Relaxed structures: R-3m Al4C3(0001) on Pn-3m Cu2O(111)

3 cells of Al4C3(0001) on 1 of Cu2O(111), with [1-100] along [10-1]; the film is strained by +3.9% and +3.9% in the plane and −0.9% along its normal. The learned potential PET-MAD placed the film on the substrate, for up to three pairs of terminations. DFT then relaxed up to 6 Å on each side of the interface, with the rest of the substrate held and the rest of the film rigid, and the same atoms of each slab alone.

The strained slab of R-3m Al4C3(0001) alone (36 Al and 27 C atoms), relaxed in r2SCAN+rVV10:
63
Lattice="5.996 0 0 -2.998 5.1927 0 0 0 35.84" pbc="T T F"
Al 0.536 0.579 6.592
Al 3.534 2.309 6.592
Al 0.536 4.04 6.592
C 2.535 0.578 6.771
C -0.464 2.31 6.771
C 2.535 4.041 6.771
Al 2.535 0.579 8.708
Al -0.463 2.31 8.708
Al 2.535 4.04 8.708
C 0.537 0.579 9.7
C 3.535 2.31 9.7
C 0.537 4.041 9.7
Al 4.534 0.579 10.678
Al 1.536 2.309 10.678
Al -1.462 4.04 10.678
C 4.534 0.579 12.588
C 1.536 2.31 12.588
C -1.462 4.041 12.588
Al 0.537 0.58 12.908
Al 3.535 2.311 12.908
Al 0.537 4.042 12.908
Al 4.533 0.579 14.71
Al 1.535 2.31 14.71
Al -1.463 4.041 14.71
C 0.535 0.579 15.028
C 3.533 2.31 15.028
C 0.535 4.041 15.028
Al 0.537 0.58 16.94
Al 3.535 2.311 16.94
Al 0.537 4.041 16.94
C 4.533 0.579 17.919
C 1.535 2.31 17.919
C -1.463 4.041 17.919
Al 2.535 0.579 18.898
Al -0.463 2.31 18.898
Al 2.535 4.041 18.898
C 2.535 0.579 20.81
C -0.463 2.31 20.81
C 2.535 4.041 20.81
Al 4.534 0.58 21.13
Al 1.536 2.311 21.13
Al -1.462 4.042 21.13
Al 2.534 0.579 22.931
Al -0.464 2.31 22.931
Al 2.534 4.041 22.931
C 4.532 0.579 23.249
C 1.535 2.31 23.249
C -1.463 4.041 23.249
Al 4.536 0.575 25.161
Al 1.538 2.306 25.161
Al -1.46 4.037 25.161
C 2.534 0.577 26.136
C -0.464 2.307 26.136
C 2.534 4.038 26.136
Al 0.539 0.576 27.118
Al 3.537 2.307 27.118
Al 0.539 4.038 27.118
C 0.536 0.575 29.059
C 3.534 2.305 29.059
C 0.536 4.036 29.059
Al 2.535 0.576 29.241
Al -0.463 2.307 29.241
Al 2.535 4.038 29.241
